Relaxed structures from a DFT study of interstitial Cu at the antiphase boundary on (110) in InP (F-43m)

They can include metastable forms and reference structures, such as a clean host or a free molecule. Learned potentials proposed many of the starting structures, and made any amorphous part.

A guest at one site (CuIn96P96, charge +1), relaxed in r2SCAN:
193
Lattice="0 11.8138 0 -12.5304 0 0 0 0 33.4291" pbc="T T T"
P -8.354 4.763 0.993
P -4.178 4.761 0.99
P -0.001 4.762 0.99
P -8.354 10.669 0.993
P -4.178 10.67 0.991
P -0.001 10.67 0.991
In -10.442 3.289 1.061
In -6.266 3.289 1.061
In -2.089 3.289 1.063
In -10.443 9.197 1.064
In -6.266 9.197 1.064
In -2.089 9.197 1.061
In -8.354 0.338 3.061
In -4.177 0.34 3.059
In -0.002 0.34 3.059
In -8.354 6.248 3.06
In -4.177 6.249 3.055
In -0.001 6.249 3.055
P -10.442 1.81 3.159
P -6.266 1.81 3.159
P -2.089 1.813 3.165
P -10.443 7.719 3.164
P -6.266 7.719 3.164
P -2.089 7.719 3.159
P -8.354 4.778 5.143
P -4.178 4.78 5.137
P -0.001 4.78 5.137
P -8.354 10.678 5.144
P -4.177 10.679 5.138
P -0.001 10.679 5.138
In -10.445 3.317 5.233
In -6.264 3.317 5.233
In -2.089 3.314 5.246
In -10.444 9.214 5.249
In -6.265 9.214 5.249
In -2.089 9.215 5.242
In -8.354 0.226 7.293
In -4.171 0.194 7.307
In -0.008 0.194 7.307
P -10.453 1.736 7.323
P -6.256 1.736 7.323
P -2.089 1.735 7.338
In -12.529 6.111 7.306
In -8.354 6.105 7.315
In -4.18 6.111 7.306
P -2.089 7.637 7.333
P -10.437 7.647 7.353
P -6.271 7.647 7.353
P -10.451 2.72 9.308
P -6.257 2.72 9.308
P -2.089 2.705 9.333
In -8.354 4.245 9.347
In -4.164 4.257 9.335
In -0.014 4.257 9.335
P -10.443 8.629 9.344
P -6.265 8.629 9.344
P -2.089 8.6 9.33
In -4.165 10.148 9.335
In -0.013 10.148 9.335
In -8.354 10.177 9.316
In -10.548 1.11 11.327
In -6.16 1.11 11.326
In -2.089 1.136 11.415
In -2.089 7.033 11.424
In -10.448 7.052 11.42
In -6.26 7.052 11.42
P -12.524 5.566 11.528
P -8.354 5.59 11.518
P -4.185 5.566 11.528
P -4.14 11.433 11.547
P -0.037 11.433 11.547
P -8.354 11.492 11.575
Cu -8.353 1.578 12.954
P -10.419 2.596 13.52
P -6.288 2.596 13.521
P -2.089 2.61 13.524
P -10.448 8.518 13.532
P -6.26 8.517 13.532
P -2.089 8.511 13.529
In -4.16 4.12 13.611
In -0.018 4.12 13.611
In -8.354 4.237 13.649
In -8.354 9.97 13.649
In -4.173 9.988 13.646
In -0.005 9.988 13.646
In -2.089 1.145 15.638
In -2.089 7.036 15.63
In -10.455 7.062 15.645
In -6.253 7.062 15.645
In -10.456 1.131 15.661
In -6.252 1.131 15.661
P -12.524 5.56 15.707
P -4.185 5.561 15.707
P -8.354 11.475 15.711
P -4.169 11.474 15.71
P -0.009 11.474 15.71
P -8.354 5.601 15.758
P -10.445 2.617 17.73
P -6.264 2.618 17.73
P -2.089 2.617 17.722
P -10.447 8.531 17.729
P -6.262 8.531 17.729
P -2.089 8.516 17.716
In -8.354 4.081 17.829
In -4.175 4.091 17.812
In -0.003 4.091 17.812
In -8.354 9.998 17.818
In -4.171 9.999 17.813
In -0.007 9.999 17.813
In -10.445 1.132 19.812
In -6.264 1.132 19.812
In -2.089 1.138 19.808
In -10.444 7.043 19.808
In -6.264 7.043 19.808
In -2.089 7.043 19.805
P -8.354 5.572 19.903
P -4.177 5.57 19.896
P -0.001 5.57 19.896
P -8.354 11.477 19.901
P -4.174 11.476 19.899
P -0.004 11.476 19.899
P -10.443 2.612 21.875
P -6.266 2.612 21.875
P -2.089 2.613 21.875
P -10.443 8.518 21.875
P -6.266 8.518 21.875
P -2.089 8.517 21.873
In -8.354 4.075 22.001
In -4.178 4.076 21.997
In -0.001 4.076 21.997
In -8.354 9.98 22
In -4.177 9.981 21.998
In -0.002 9.981 21.998
In -10.443 1.286 24.058
In -6.266 1.286 24.058
In -2.089 1.286 24.058
P -8.354 5.657 24.075
P -4.178 5.657 24.072
P -0.001 5.657 24.072
In -10.443 7.193 24.059
In -6.266 7.193 24.059
In -2.089 7.193 24.057
P -8.354 11.564 24.074
P -4.177 11.564 24.073
P -0.001 11.564 24.073
In -10.443 3.143 26.086
In -6.266 3.143 26.086
In -2.089 3.143 26.086
P -8.354 4.678 26.064
P -4.178 4.678 26.062
P -0.001 4.678 26.062
In -10.443 9.051 26.087
In -6.266 9.051 26.087
In -2.089 9.05 26.085
P -8.354 10.585 26.064
P -4.177 10.585 26.063
P -0.001 10.585 26.063
In -8.354 0.351 28.147
In -4.178 0.351 28.147
In -0.001 0.351 28.147
In -8.354 6.259 28.148
In -4.178 6.258 28.146
In -0.001 6.258 28.146
P -10.443 1.815 28.261
P -6.266 1.815 28.261
P -2.089 1.815 28.262
P -10.443 7.722 28.262
P -6.266 7.722 28.262
P -2.089 7.722 28.26
P -8.354 4.763 30.239
P -4.178 4.762 30.237
P -0.001 4.762 30.237
P -8.354 10.668 30.239
P -4.178 10.669 30.238
P -0.001 10.669 30.238
In -10.443 3.291 30.333
In -6.266 3.291 30.333
In -2.089 3.29 30.334
In -10.443 9.197 30.334
In -6.266 9.197 30.334
In -2.089 9.197 30.333
In -8.354 0.334 32.329
In -4.178 0.335 32.328
In -0.001 0.335 32.328
In -8.354 6.242 32.33
In -4.178 6.241 32.327
In -0.001 6.241 32.328
P -10.443 1.807 32.408
P -6.266 1.807 32.408
P -2.089 1.807 32.41
P -10.443 7.714 32.411
P -6.266 7.714 32.411
P -2.089 7.714 32.408

A guest at one site (CuIn96P96, charge +1), relaxed in r2SCAN:
193
Lattice="0 11.8138 0 -12.5304 0 0 0 0 33.4291" pbc="T T T"
P -8.354 4.757 1.012
P -4.177 4.757 1.012
P -0.001 4.757 1.013
P -8.354 10.664 1.012
P -4.177 10.664 1.012
P 0 10.664 1.014
In -10.442 3.285 1.091
In -6.266 3.285 1.092
In -2.089 3.285 1.091
In -10.443 9.192 1.093
In -6.266 9.192 1.091
In -2.089 9.192 1.093
In -8.354 0.336 3.086
In -4.177 0.336 3.086
In -0.001 0.336 3.088
In -8.354 6.243 3.086
In -4.177 6.243 3.086
In -0.001 6.243 3.088
P -10.442 1.808 3.183
P -6.266 1.808 3.184
P -2.089 1.808 3.183
P -10.442 7.714 3.185
P -6.266 7.715 3.182
P -2.089 7.714 3.185
P -8.354 4.77 5.16
P -4.177 4.77 5.16
P 0 4.771 5.161
P -8.354 10.677 5.16
P -4.177 10.677 5.16
P 0 10.677 5.161
In -10.443 3.307 5.272
In -6.266 3.307 5.274
In -2.089 3.307 5.272
In -10.442 9.213 5.275
In -6.266 9.213 5.273
In -2.089 9.213 5.275
In -8.354 0.194 7.334
In -4.177 0.194 7.334
In 0 0.194 7.336
In -8.354 6.101 7.334
In -4.177 6.101 7.334
In 0 6.102 7.336
P -10.443 1.729 7.357
P -6.266 1.729 7.359
P -2.089 1.729 7.357
P -10.442 7.636 7.36
P -6.266 7.636 7.357
P -2.089 7.636 7.36
P -10.443 2.71 9.346
P -6.266 2.71 9.349
P -2.089 2.71 9.346
P -10.442 8.618 9.35
P -6.266 8.617 9.346
P -2.089 8.618 9.35
In -8.354 4.246 9.363
In -4.177 4.246 9.363
In 0 4.246 9.365
In -8.354 10.153 9.363
In -4.178 10.153 9.363
In -0.001 10.153 9.365
In -10.442 1.129 11.419
In -6.266 1.131 11.426
In -2.089 1.129 11.419
In -10.443 7.038 11.426
In -6.266 7.037 11.421
In -2.088 7.038 11.426
P -8.354 5.575 11.544
P -4.177 5.575 11.544
P 0 5.574 11.548
P -8.354 11.48 11.546
P -4.177 11.48 11.546
P 0 11.48 11.549
P -10.442 2.631 13.513
P -6.266 2.63 13.524
P -2.09 2.631 13.513
P -10.443 8.532 13.529
P -6.266 8.533 13.52
P -2.088 8.532 13.529
In -8.354 4.104 13.613
In -4.177 4.104 13.613
In 0 4.102 13.617
In -8.354 10.004 13.613
In -4.178 10.004 13.613
In 0 10.004 13.615
In -10.431 1.15 15.591
In -2.1 1.15 15.591
In -6.266 1.151 15.607
In -10.447 7.06 15.619
In -6.266 7.056 15.604
In -2.084 7.06 15.619
P -8.356 5.589 15.694
P -4.175 5.588 15.694
P 0 5.579 15.706
P -8.35 11.486 15.696
P -4.181 11.486 15.696
P 0 11.506 15.693
P -10.433 2.639 17.681
P -6.266 2.623 17.71
P -2.098 2.639 17.681
P -10.442 8.546 17.721
P -6.266 8.515 17.712
P -2.089 8.546 17.721
In -8.342 4.112 17.773
In -4.189 4.112 17.773
In 0 4.098 17.789
In -8.341 10.001 17.772
In -4.19 10.001 17.772
In 0 10.015 17.753
In -10.338 1.131 19.704
In -2.193 1.131 19.704
In -6.266 1.152 19.785
In -6.266 7.048 19.798
In -10.436 7.066 19.792
In -2.095 7.066 19.792
P -8.361 5.572 19.885
P -4.17 5.572 19.885
P 0 5.6 19.871
P -8.319 11.445 19.898
P -4.212 11.445 19.898
P 0 11.498 19.934
Cu 0 1.563 21.345
P -10.468 2.593 21.864
P -6.266 2.598 21.88
P -2.063 2.593 21.864
P -10.436 8.509 21.884
P -6.266 8.506 21.882
P -2.095 8.509 21.884
In -8.334 4.103 21.986
In -4.197 4.103 21.986
In -0.001 4.227 22.016
In -8.351 9.974 22.016
In -4.181 9.974 22.016
In 0 9.953 22.028
In -10.437 1.279 24.088
In -6.266 1.287 24.078
In -2.094 1.279 24.088
P -8.359 5.647 24.087
P -4.172 5.647 24.086
P 0 5.696 24.126
In -10.424 7.213 24.084
In -6.266 7.185 24.068
In -2.108 7.213 24.084
P 0 11.55 24.095
P -8.35 11.558 24.085
P -4.182 11.558 24.085
In -10.441 3.146 26.111
In -6.266 3.138 26.109
In -2.09 3.146 26.111
P -8.353 4.674 26.08
P -4.178 4.674 26.08
P 0 4.677 26.09
In -6.266 9.041 26.106
In -10.437 9.056 26.121
In -2.094 9.056 26.121
P -8.348 10.586 26.079
P -4.183 10.586 26.079
P 0 10.581 26.094
In -8.351 0.348 28.174
In -4.181 0.348 28.174
In 0 0.349 28.181
In -8.353 6.253 28.175
In -4.178 6.253 28.175
In 0 6.257 28.185
P -10.441 1.811 28.278
P -6.266 1.815 28.283
P -2.09 1.811 28.278
P -10.441 7.718 28.285
P -6.266 7.718 28.279
P -2.09 7.718 28.285
P -8.354 4.757 30.259
P -4.177 4.757 30.259
P 0 4.755 30.262
P -8.354 10.665 30.257
P -4.178 10.665 30.257
P 0 10.664 30.262
In -10.441 3.285 30.36
In -6.266 3.287 30.363
In -2.09 3.285 30.36
In -10.442 9.193 30.364
In -6.266 9.193 30.359
In -2.089 9.193 30.364
In -8.354 0.33 32.357
In -4.178 0.33 32.357
In 0 0.33 32.359
P -10.442 1.803 32.429
P -6.266 1.803 32.43
P -2.089 1.803 32.429
In -8.354 6.237 32.357
In -4.177 6.237 32.357
In 0 6.237 32.36
P -10.443 7.71 32.432
P -6.266 7.71 32.428
P -2.089 7.71 32.432

A guest at one site (CuIn96P96, charge +1), relaxed in r2SCAN:
193
Lattice="0 11.8138 0 -12.5304 0 0 0 0 33.4291" pbc="T T T"
P -8.359 4.75 1.013
P -4.182 4.752 1.009
P -0.005 4.75 1.013
P -8.358 10.658 1.01
P -4.182 10.657 1.009
P -0.005 10.658 1.01
In -10.447 3.278 1.092
In -6.27 3.279 1.093
In -2.094 3.279 1.093
In -10.447 9.185 1.094
In -6.27 9.185 1.091
In -2.093 9.185 1.091
In -8.358 0.329 3.087
In -4.182 0.329 3.085
In -0.005 0.329 3.087
In -8.359 6.237 3.087
In -4.182 6.237 3.086
In -0.005 6.237 3.087
P -10.447 1.8 3.181
P -6.27 1.801 3.181
P -2.094 1.801 3.181
P -10.447 7.708 3.184
P -6.27 7.708 3.181
P -2.093 7.708 3.181
P -8.359 4.762 5.157
P -4.182 4.763 5.157
P -0.005 4.763 5.157
P -8.358 10.67 5.158
P -4.182 10.67 5.157
P -0.005 10.67 5.158
In -10.447 3.299 5.272
In -6.27 3.299 5.273
In -2.093 3.299 5.273
In -10.447 9.207 5.275
In -6.27 9.206 5.273
In -2.093 9.206 5.273
In -8.358 0.186 7.334
In -4.182 0.187 7.333
In -0.005 0.186 7.334
In -8.359 6.094 7.333
In -4.182 6.093 7.333
In -0.005 6.094 7.333
P -10.447 1.72 7.354
P -6.27 1.721 7.355
P -2.093 1.721 7.355
P -10.447 7.628 7.357
P -6.27 7.628 7.355
P -2.093 7.628 7.355
P -10.447 2.702 9.343
P -6.27 2.702 9.344
P -2.093 2.702 9.344
P -10.447 8.61 9.345
P -6.27 8.609 9.343
P -2.094 8.609 9.343
In -8.359 4.237 9.359
In -4.182 4.238 9.362
In -0.005 4.237 9.359
In -8.358 10.144 9.363
In -4.182 10.144 9.36
In -0.005 10.144 9.362
In -10.447 1.121 11.419
In -6.27 1.122 11.421
In -2.093 1.122 11.421
In -10.447 7.031 11.424
In -6.27 7.029 11.421
In -2.094 7.03 11.421
P -8.359 5.567 11.538
P -4.182 5.565 11.543
P -0.005 5.567 11.538
P -8.358 11.472 11.543
P -4.182 11.473 11.539
P -0.005 11.472 11.543
P -10.447 2.62 13.514
P -6.27 2.62 13.518
P -2.093 2.62 13.518
P -10.447 8.528 13.522
P -6.27 8.528 13.516
P -2.094 8.528 13.516
In -8.358 4.091 13.603
In -4.182 4.092 13.612
In -0.005 4.091 13.603
In -8.359 10 13.613
In -4.182 10 13.607
In -0.005 10 13.613
In -10.447 1.141 15.599
In -6.27 1.141 15.603
In -2.093 1.141 15.603
In -10.447 7.052 15.61
In -6.269 7.052 15.602
In -2.095 7.052 15.602
P -8.357 5.58 15.679
P -4.182 5.577 15.692
P -0.006 5.58 15.679
P -8.36 11.483 15.695
P -4.182 11.485 15.687
P -0.004 11.483 15.695
P -10.447 2.639 17.688
P -6.266 2.62 17.703
P -2.098 2.62 17.703
P -10.447 8.523 17.715
P -6.272 8.534 17.696
P -2.091 8.534 17.696
In -8.348 4.099 17.75
In -4.182 4.101 17.774
In -0.016 4.099 17.75
In -8.363 10.005 17.778
In -4.182 10.001 17.762
In -0.001 10.005 17.778
In -10.447 1.139 19.73
In -6.258 1.121 19.756
In -2.105 1.121 19.756
P -8.346 5.589 19.846
P -0.018 5.589 19.847
In -10.447 7.05 19.792
In -6.256 7.066 19.769
In -2.108 7.066 19.769
P -4.182 5.575 19.881
P -8.361 11.486 19.885
P -4.182 11.453 19.876
P -0.002 11.487 19.884
P -10.447 2.626 21.856
P -6.221 2.557 21.866
P -2.142 2.557 21.866
In -8.247 4.041 21.857
In -0.116 4.04 21.858
P -10.447 8.526 21.867
P -6.282 8.52 21.863
P -2.082 8.52 21.863
In -4.181 4.09 21.972
In -8.363 10.003 21.982
In -4.182 9.979 21.983
In -0.001 10.002 21.981
Cu -10.446 4.51 23.412
In -6.285 7.187 24.033
In -2.077 7.186 24.034
In -10.447 1.306 24.058
In -6.262 1.279 24.081
In -2.101 1.279 24.08
P -12.477 5.591 24.093
P -8.416 5.592 24.093
P -4.181 5.648 24.066
In -10.447 7.295 24.093
P -4.182 11.542 24.077
P -8.364 11.574 24.081
P 0 11.574 24.081
In -6.26 3.136 26.106
In -2.105 3.136 26.106
P -8.35 4.671 26.12
P -4.182 4.683 26.065
P -0.015 4.67 26.12
In -6.292 9.022 26.099
In -2.07 9.023 26.099
P -4.181 10.541 26.055
P -8.353 10.596 26.073
P -0.01 10.596 26.073
In -10.448 3.143 26.152
In -10.447 9.085 26.166
In -8.343 0.341 28.18
In -4.181 0.313 28.159
In -0.02 0.341 28.18
In -8.351 6.261 28.196
In -4.182 6.25 28.166
In -0.013 6.261 28.196
P -10.446 1.783 28.287
P -6.256 1.802 28.275
P -2.107 1.802 28.275
P -10.447 7.715 28.299
P -6.266 7.722 28.282
P -2.097 7.722 28.282
P -8.355 4.746 30.261
P -0.008 4.746 30.261
P -4.182 4.756 30.251
P -8.356 10.66 30.261
P -4.182 10.661 30.261
P -0.008 10.66 30.261
In -10.447 3.28 30.359
In -6.263 3.276 30.357
In -2.1 3.276 30.357
In -10.447 9.195 30.374
In -6.267 9.19 30.367
In -2.096 9.19 30.367
In -8.357 0.327 32.36
In -4.182 0.327 32.359
In -0.006 0.327 32.36
P -10.447 1.798 32.427
P -6.269 1.8 32.429
P -2.094 1.8 32.429
In -8.358 6.228 32.36
In -4.182 6.23 32.355
In -0.005 6.228 32.36
P -10.447 7.701 32.432
P -6.27 7.702 32.429
P -2.093 7.702 32.428

A guest at one site (CuIn96P96, charge +1), relaxed in r2SCAN:
193
Lattice="0 11.8138 0 -12.5304 0 0 0 0 33.4291" pbc="T T T"
In -10.44 3.286 1.043
In -6.266 3.275 1.047
In -2.092 3.286 1.043
P -8.349 4.752 0.975
P -4.183 4.752 0.975
P -0.001 4.755 0.987
P -8.354 10.66 0.985
P -4.178 10.66 0.985
P -0.001 10.657 0.964
In -10.441 9.185 1.051
In -6.266 9.185 1.057
In -2.091 9.185 1.051
In -8.349 0.335 3.047
In -4.182 0.334 3.047
In 0 0.362 2.999
In -8.345 6.224 3.046
In -4.187 6.224 3.046
P -10.437 1.81 3.146
P -2.094 1.809 3.146
In -0.001 6.229 3.06
P -10.434 7.69 3.144
P -2.098 7.69 3.143
P -6.266 1.809 3.156
P -6.266 7.708 3.161
P 0 10.597 5.006
P -8.352 4.763 5.137
P -4.179 4.762 5.137
P -8.35 10.685 5.135
P -4.181 10.685 5.135
In -10.437 3.296 5.234
In -6.266 3.294 5.247
In -2.094 3.295 5.234
P -0.001 4.758 5.153
In -10.405 9.184 5.218
In -6.265 9.208 5.244
In -2.126 9.184 5.218
In -0.003 11.716 7.216
In -8.329 0.146 7.34
In -4.204 0.147 7.339
P -10.452 1.705 7.33
P -6.267 1.729 7.349
P -2.082 1.703 7.33
In -8.35 6.104 7.3
In -4.18 6.105 7.299
In 0 6.157 7.271
P -6.265 7.644 7.347
P -10.427 7.653 7.342
P -2.103 7.654 7.342
Cu 0 2.215 8.35
P -6.264 2.702 9.347
P -6.266 8.601 9.349
P -10.449 2.728 9.367
P -2.079 2.727 9.366
In -8.327 4.285 9.357
In -4.202 4.285 9.356
P -10.428 8.591 9.354
P -2.104 8.592 9.354
In -8.351 10.14 9.397
In -4.181 10.141 9.396
In 0 10.089 9.424
In -12.528 4.53 9.48
In -6.265 1.137 11.449
In -10.437 1.136 11.463
In -2.094 1.135 11.463
In -6.266 7.037 11.452
In -10.405 7.061 11.478
In -2.126 7.061 11.478
P 0 11.487 11.543
P -8.35 5.56 11.561
P -4.181 5.56 11.561
P -8.352 11.483 11.559
P -4.179 11.482 11.559
P -0.001 5.647 11.69
P -6.266 2.623 13.54
P -2.094 2.622 13.55
P -6.265 8.537 13.535
P -10.437 2.622 13.55
In -8.349 4.097 13.65
In -4.182 4.097 13.65
P -10.433 8.555 13.553
P -2.097 8.555 13.552
In 0 10.016 13.636
In 0 4.069 13.697
In -8.344 10.021 13.65
In -4.186 10.021 13.651
In -6.266 1.156 15.649
In -10.44 7.059 15.645
In -6.266 7.06 15.639
In -2.091 7.06 15.645
In -10.44 1.145 15.653
In -2.092 1.145 15.653
P -8.354 5.585 15.711
P -4.178 5.585 15.711
P -0.001 5.588 15.732
P -8.349 11.493 15.721
P -4.183 11.493 15.721
P -0.001 11.49 15.709
P -10.443 2.632 17.728
P -6.266 2.636 17.727
P -2.089 2.632 17.727
P -10.442 8.537 17.726
P -6.266 8.534 17.724
P -2.09 8.537 17.726
In -8.355 4.105 17.808
In -4.177 4.105 17.808
In -0.001 4.104 17.822
In -8.352 10.007 17.811
In -4.179 10.007 17.811
In -0.001 10.008 17.804
In -10.442 1.144 19.803
In -6.266 1.146 19.802
In -2.09 1.144 19.803
In -10.443 7.052 19.804
In -6.266 7.05 19.802
In -2.089 7.052 19.804
P -8.355 5.58 19.897
P -4.177 5.58 19.896
P -0.001 5.582 19.906
P -8.354 11.487 19.897
P -4.178 11.487 19.897
P -0.001 11.486 19.892
P -10.443 2.617 21.872
P -6.266 2.618 21.872
P -2.089 2.617 21.872
P -10.443 8.526 21.872
P -6.266 8.525 21.871
P -2.09 8.526 21.872
In -8.355 4.081 21.989
In -4.178 4.081 21.989
In -0.001 4.08 21.995
In -8.354 9.988 21.99
In -4.178 9.988 21.99
In -0.001 9.989 21.987
In -10.443 1.287 24.049
In -6.266 1.288 24.049
In -2.09 1.287 24.049
In -10.443 7.195 24.049
In -6.266 7.195 24.048
In -2.089 7.195 24.049
P -8.354 5.66 24.068
P -4.178 5.66 24.068
P -0.001 5.66 24.071
P -8.354 11.567 24.069
P -4.178 11.567 24.069
P -0.001 11.567 24.066
In -10.443 3.144 26.076
In -6.266 3.143 26.076
In -2.09 3.144 26.076
P -8.354 4.678 26.056
P -4.178 4.678 26.056
P -0.001 4.678 26.059
In -10.443 9.05 26.076
In -6.266 9.05 26.077
In -2.089 9.05 26.076
P -8.354 10.585 26.058
P -4.178 10.585 26.058
P -0.001 10.585 26.054
In -8.355 0.35 28.136
In -4.178 0.35 28.136
In -0.001 0.351 28.13
In -8.354 6.257 28.135
In -4.178 6.257 28.135
In -0.001 6.256 28.138
P -10.443 1.814 28.253
P -6.266 1.813 28.253
P -2.089 1.814 28.253
P -10.443 7.719 28.253
P -6.266 7.72 28.254
P -2.09 7.719 28.253
P -8.354 4.758 30.228
P -4.179 4.758 30.228
P -0.001 4.759 30.233
P -8.355 10.664 30.229
P -4.177 10.664 30.229
P -0.001 10.663 30.22
In -10.442 3.287 30.322
In -6.266 3.285 30.323
In -2.09 3.287 30.322
In -10.443 9.192 30.321
In -6.266 9.194 30.323
In -2.089 9.192 30.321
In -8.355 0.326 32.317
In -4.177 0.326 32.317
In -0.001 0.327 32.303
In -8.352 6.237 32.314
In -4.179 6.238 32.314
In -0.001 6.237 32.321
P -10.443 1.799 32.398
P -6.266 1.796 32.398
P -2.089 1.799 32.398
P -10.442 7.708 32.399
P -6.266 7.711 32.402
P -2.09 7.708 32.399
